Relaxed structures: Pm-3m ScAl3(110) on Pnma Ca2SiO4(100)

3 cells of ScAl3(110) on 2 of Ca2SiO4(100), with [1-11] along [010]; the film is strained by +1.5% and −4.5% in the plane and +0.9% along its normal. The learned potential PET-MAD placed the film on the substrate, for up to three pairs of terminations. DFT then relaxed up to 6 Å on each side of the interface, with the rest of the substrate held and the rest of the film rigid, and the same atoms of each slab alone.

The interface (36 Al, 32 Ca, 64 O, 12 Sc and 16 Si atoms), relaxed in r2SCAN+rVV10:
160
Lattice="0 6.7451 0 -10.1446 0 0 0 0 48" pbc="T T F"
Ca -7.854 5.062 7.443
Ca -2.782 5.062 7.443
O -8.616 0.314 7.8
O -3.544 0.314 7.8
O -8.613 3.062 7.803
O -3.54 3.062 7.803
Si -8.037 1.687 8.499
Si -2.964 1.687 8.499
O -6.439 1.685 8.701
O -1.367 1.685 8.701
O -6.551 5.06 9.136
O -1.479 5.06 9.136
Ca -5.129 0.055 9.572
Ca -0.057 0.055 9.572
Ca -5.128 3.319 9.569
Ca -0.056 3.319 9.569
O -8.737 1.686 10.014
O -3.665 1.686 10.014
O -8.87 5.059 10.53
O -3.797 5.059 10.53
Si -7.254 5.059 10.658
Si -2.182 5.059 10.658
O -6.603 3.753 11.391
O -1.531 3.753 11.391
O -6.604 6.364 11.393
O -1.532 6.364 11.393
Ca -7.573 1.687 11.962
Ca -2.501 1.687 11.962
Ca -10.091 5.059 12.66
Ca -5.019 5.059 12.66
O -9.117 0.372 13.29
O -4.044 0.372 13.29
O -9.117 3 13.29
O -4.044 3 13.29
Si -9.779 1.686 14.029
Si -4.707 1.686 14.029
O -6.332 1.686 14.071
O -1.26 1.686 14.071
O -6.099 5.059 14.673
O -1.026 5.059 14.673
Ca -7.609 0 15.11
Ca -2.536 0 15.11
Ca -7.609 3.373 15.11
Ca -2.536 3.373 15.11
O -9.118 1.686 15.547
O -4.046 1.686 15.547
O -8.884 5.059 16.149
O -3.812 5.059 16.149
Si -5.438 5.059 16.191
Si -0.366 5.059 16.191
O -6.1 3.745 16.93
O -1.028 3.745 16.93
O -6.1 6.373 16.93
O -1.028 6.373 16.93
Ca -5.126 1.686 17.56
Ca -0.053 1.686 17.56
Ca -7.662 5.059 18.247
Ca -2.59 5.059 18.247
O -8.636 0.372 18.877
O -3.564 0.372 18.877
O -8.636 3 18.877
O -3.564 3 18.877
Si -7.974 1.686 19.616
Si -2.902 1.686 19.616
O -6.348 1.686 19.658
O -1.276 1.686 19.658
O -6.582 5.059 20.259
O -1.51 5.059 20.259
Ca -5.072 0 20.697
Ca 0 0 20.697
Ca -5.072 3.373 20.697
Ca 0 3.373 20.697
O -8.635 1.686 21.134
O -3.563 1.686 21.134
O -8.869 5.059 21.736
O -3.796 5.059 21.736
Si -7.243 5.059 21.778
Si -2.17 5.059 21.778
O -6.581 3.745 22.517
O -1.508 3.745 22.517
O -6.581 6.373 22.517
O -1.508 6.373 22.517
Ca -7.555 1.686 23.147
Ca -2.483 1.686 23.147
Ca -10.133 5.075 23.848
Ca -4.989 5.076 23.825
O -9.195 0.396 24.363
O -9.143 3.025 24.396
O -4.032 3.013 24.411
O -3.992 0.389 24.496
Si -9.803 1.714 25.122
O -6.311 1.648 25.214
Si -4.687 1.714 25.165
O -1.273 1.769 25.295
O -6.185 4.956 25.734
O -1.046 5.239 26.026
Ca -7.58 3.324 26.203
Ca -7.678 6.648 26.175
Ca -2.566 3.499 26.287
Ca -2.583 0.103 26.412
O -9.072 1.677 26.599
O -4.049 1.803 26.697
O -3.864 5.13 26.99
O -8.84 4.89 27.164
Si -5.452 5.1 27.211
Si -0.234 5.206 27.448
O -6.135 6.43 27.816
O -5.975 3.808 28.122
O -1.001 4.025 28.349
Ca -5.399 1.581 28.446
O -0.392 6.57 28.352
Ca -9.993 2.068 28.51
Sc -6.334 4.091 30.172
Al -1.472 4.054 30.233
Sc -9.678 6.242 30.311
Al -4.399 6.206 30.545
Al -7.868 1.71 30.587
Sc -2.823 1.655 30.61
Al -5.424 1.756 31.831
Al -0.295 1.751 31.83
Al -8.807 3.988 31.805
Al -3.762 3.963 31.871
Al -7.089 6.234 31.885
Al -1.973 6.185 31.935
Al -6.254 3.993 33.314
Al -9.62 6.223 33.324
Sc -7.947 1.746 33.426
Al -2.853 1.741 33.399
Sc -1.172 3.958 33.384
Sc -4.538 6.239 33.411
Al -0.323 1.72 34.802
Al -5.404 1.758 34.791
Al -8.777 4.007 34.779
Al -3.714 3.976 34.806
Al -7.093 6.214 34.777
Al -2.004 6.225 34.804
Al -7.935 1.733 36.274
Sc -2.864 1.734 36.281
Sc -6.245 3.982 36.281
Al -1.171 3.981 36.274
Sc -9.627 6.23 36.281
Al -4.553 6.229 36.274
Al -5.399 1.748 37.752
Al -0.328 1.715 37.753
Al -8.78 3.996 37.752
Al -3.709 3.964 37.753
Al -7.091 6.212 37.753
Al -2.017 6.244 37.752
Sc -7.94 1.731 39.136
Sc -1.177 3.98 39.136
Sc -4.559 6.228 39.136
Al -2.867 1.73 39.369
Al -6.249 3.978 39.369
Al -9.63 6.227 39.369
Al -0.361 1.689 40.605
Al -5.381 1.77 40.612
Al -3.743 3.938 40.605
Al -8.762 4.019 40.612
Al -7.125 6.186 40.605
Al -1.999 6.267 40.612

The strained slab of Pm-3m ScAl3(110) alone (36 Al and 12 Sc atoms), relaxed in r2SCAN+rVV10:
48
Lattice="0 6.7451 0 -10.1446 0 0 0 0 24" pbc="T T F"
Sc -2.832 1.772 6.913
Sc -6.215 4.021 6.913
Al -1.141 4.021 6.95
Sc -9.596 6.27 6.913
Al -4.523 6.269 6.95
Al -7.905 1.772 6.95
Al -5.369 1.768 8.355
Al -0.297 1.776 8.355
Al -8.751 4.017 8.355
Al -3.678 4.025 8.355
Al -7.06 6.273 8.355
Al -1.987 6.265 8.355
Al -2.833 1.772 9.838
Al -6.214 4.021 9.838
Al -9.596 6.269 9.838
Sc -7.905 1.772 9.897
Sc -1.142 4.021 9.897
Sc -4.523 6.269 9.897
Al -5.364 1.787 11.276
Al -0.301 1.757 11.276
Al -8.745 4.035 11.276
Al -3.682 4.005 11.276
Al -7.064 6.254 11.276
Al -1.983 6.283 11.277
Al -7.903 1.772 12.758
Sc -2.832 1.772 12.766
Sc -6.214 4.021 12.766
Al -1.14 4.02 12.758
Sc -9.595 6.269 12.766
Al -4.522 6.268 12.758
Al -5.367 1.786 14.237
Al -0.296 1.754 14.238
Al -8.749 4.035 14.237
Al -3.678 4.002 14.238
Al -7.06 6.251 14.238
Al -1.986 6.283 14.237
Sc -7.909 1.77 15.621
Sc -1.146 4.019 15.621
Sc -4.528 6.267 15.621
Al -2.836 1.768 15.854
Al -6.217 4.017 15.854
Al -9.599 6.265 15.854
Al -0.33 1.728 17.089
Al -5.349 1.809 17.097
Al -3.712 3.976 17.089
Al -8.731 4.057 17.097
Al -7.093 6.225 17.089
Al -1.968 6.306 17.097

The interface (36 Al, 32 Ca, 64 O, 12 Sc and 16 Si atoms), relaxed in r2SCAN+rVV10:
160
Lattice="0 6.7451 0 -10.1446 0 0 0 0 46.08" pbc="T T F"
Ca -7.854 5.062 6.582
Ca -2.782 5.062 6.582
O -8.616 0.314 6.939
O -3.544 0.314 6.939
O -8.613 3.062 6.941
O -3.54 3.062 6.941
Si -8.037 1.687 7.638
Si -2.964 1.687 7.638
O -6.439 1.685 7.839
O -1.367 1.685 7.839
O -6.551 5.06 8.274
O -1.479 5.06 8.274
Ca -5.129 0.055 8.71
Ca -0.057 0.055 8.71
Ca -5.128 3.319 8.708
Ca -0.056 3.319 8.708
O -8.737 1.686 9.153
O -3.665 1.686 9.153
O -8.87 5.059 9.668
O -3.797 5.059 9.668
Si -7.254 5.059 9.796
Si -2.182 5.059 9.796
O -6.603 3.753 10.529
O -1.531 3.753 10.529
O -6.604 6.364 10.531
O -1.532 6.364 10.531
Ca -7.573 1.687 11.101
Ca -2.501 1.687 11.101
Ca -10.091 5.059 11.798
Ca -5.019 5.059 11.798
O -9.117 0.372 12.428
O -4.044 0.372 12.428
O -9.117 3 12.428
O -4.044 3 12.428
Si -9.779 1.686 13.167
O -6.332 1.686 13.209
Si -4.707 1.686 13.167
O -1.26 1.686 13.209
O -6.099 5.059 13.811
O -1.026 5.059 13.811
Ca -7.609 0 14.248
Ca -2.536 0 14.248
Ca -7.609 3.373 14.248
Ca -2.536 3.373 14.248
O -9.118 1.686 14.686
O -4.046 1.686 14.686
O -8.884 5.059 15.287
Si -5.438 5.059 15.33
O -3.812 5.059 15.287
Si -0.366 5.059 15.33
O -6.1 3.745 16.069
O -1.028 3.745 16.069
O -6.1 6.373 16.069
O -1.028 6.373 16.069
Ca -5.126 1.686 16.699
Ca -0.053 1.686 16.699
Ca -7.662 5.059 17.385
Ca -2.59 5.059 17.385
O -8.636 0.372 18.015
O -3.564 0.372 18.015
O -8.636 3 18.015
O -3.564 3 18.015
Si -7.974 1.686 18.754
O -6.348 1.686 18.796
Si -2.902 1.686 18.754
O -1.276 1.686 18.796
O -6.582 5.059 19.398
O -1.51 5.059 19.398
Ca -5.072 0 19.835
Ca 0 0 19.835
Ca -5.072 3.373 19.835
Ca 0 3.373 19.835
O -8.635 1.686 20.273
O -3.563 1.686 20.273
O -8.869 5.059 20.874
Si -7.243 5.059 20.916
O -3.796 5.059 20.874
Si -2.17 5.059 20.916
O -6.581 3.745 21.655
O -1.508 3.745 21.655
O -6.581 6.373 21.655
O -1.508 6.373 21.655
Ca -7.555 1.686 22.285
Ca -2.483 1.686 22.285
Ca -10.105 5.109 22.979
Ca -5.033 5.107 22.981
O -9.165 3.017 23.474
O -4.1 3.014 23.478
O -9.114 0.392 23.599
O -4.046 0.384 23.579
Si -4.723 1.712 24.247
Si -9.795 1.725 24.259
O -6.343 1.696 24.409
O -1.271 1.7 24.4
O -6.178 5.23 25.048
O -1.119 5.213 25.01
Ca -2.543 3.444 25.3
Ca -7.611 3.457 25.275
Ca -7.72 0.064 25.573
Ca -2.625 0.053 25.575
O -4.037 1.792 25.74
O -9.116 1.823 25.756
O -8.901 4.981 26.127
O -3.829 4.973 26.185
Si -0.311 5.126 26.434
Si -5.386 5.127 26.477
O -1.101 3.917 27.244
O -6.181 3.911 27.284
O -5.636 6.443 27.419
O -0.561 6.454 27.351
Ca -5.246 1.903 27.52
Ca -0.221 1.892 27.545
Al -1.563 4.001 29.136
Al -6.651 3.975 29.185
Al -10.006 6.247 29.22
Al -5 6.263 29.273
Al -8.146 1.635 29.435
Al -3.031 1.709 29.422
Al -4.096 3.986 30.424
Al -7.391 6.161 30.613
Al -0.627 1.712 30.663
Sc -9.148 3.978 30.783
Sc -2.341 6.176 30.831
Sc -5.705 1.725 30.904
Al -8.271 1.704 32.212
Al -3.157 1.727 32.198
Al -1.492 3.944 32.22
Al -6.59 3.975 32.234
Al -9.95 6.216 32.218
Al -4.88 6.189 32.228
Sc -4.033 3.959 33.643
Al -5.724 1.712 33.7
Sc -0.647 1.708 33.678
Al -9.105 3.958 33.676
Sc -7.41 6.206 33.677
Al -2.345 6.209 33.683
Al -8.261 1.704 35.159
Al -3.182 1.717 35.16
Al -6.564 3.965 35.16
Al -1.497 3.953 35.159
Al -9.945 6.214 35.16
Al -4.879 6.201 35.159
Sc -5.724 1.711 36.546
Sc -9.105 3.96 36.546
Sc -2.342 6.208 36.546
Al -0.65 1.711 36.624
Al -4.032 3.959 36.624
Al -7.413 6.207 36.624
Al -8.262 1.722 38.1
Al -3.183 1.703 38.103
Al -6.565 3.951 38.103
Al -1.499 3.97 38.1
Al -9.946 6.2 38.103
Al -4.88 6.219 38.1
Al -5.719 1.712 39.494
Sc -0.652 1.713 39.548
Al -9.101 3.961 39.494
Sc -4.033 3.961 39.548
Sc -7.415 6.21 39.548
Al -2.338 6.209 39.494

The strained slab of Pm-3m ScAl3(110) alone (36 Al and 12 Sc atoms), relaxed in r2SCAN+rVV10:
48
Lattice="0 6.7451 0 -10.1446 0 0 0 0 24" pbc="T T F"
Al -8.299 1.683 6.898
Al -3.174 1.757 6.896
Al -1.536 3.932 6.898
Al -6.555 4.006 6.897
Al -4.918 6.18 6.898
Al -9.937 6.254 6.896
Al -0.664 1.721 8.136
Al -4.045 3.969 8.135
Al -7.427 6.218 8.135
Sc -5.736 1.721 8.37
Sc -9.117 3.969 8.37
Sc -2.354 6.217 8.37
Al -8.279 1.697 9.751
Al -3.19 1.745 9.751
Al -1.516 3.946 9.751
Al -6.572 3.994 9.751
Al -9.953 6.242 9.751
Al -4.897 6.194 9.751
Al -5.734 1.721 11.218
Sc -0.661 1.721 11.24
Al -9.115 3.97 11.218
Sc -4.043 3.97 11.24
Sc -7.425 6.218 11.24
Al -2.352 6.218 11.218
Al -8.271 1.716 12.707
Al -3.193 1.729 12.707
Al -6.575 3.977 12.707
Al -1.508 3.964 12.707
Al -9.956 6.225 12.707
Al -4.89 6.213 12.707
Sc -5.735 1.723 14.094
Sc -9.116 3.971 14.094
Sc -2.353 6.219 14.094
Al -0.661 1.722 14.172
Al -4.043 3.971 14.172
Al -7.424 6.219 14.172
Al -8.273 1.734 15.648
Al -1.51 3.982 15.648
Al -4.891 6.23 15.648
Al -3.194 1.714 15.651
Al -6.576 3.963 15.651
Al -9.957 6.211 15.651
Al -5.73 1.724 17.041
Al -9.112 3.972 17.041
Al -2.349 6.221 17.041
Sc -0.663 1.725 17.096
Sc -4.044 3.973 17.096
Sc -7.426 6.221 17.096
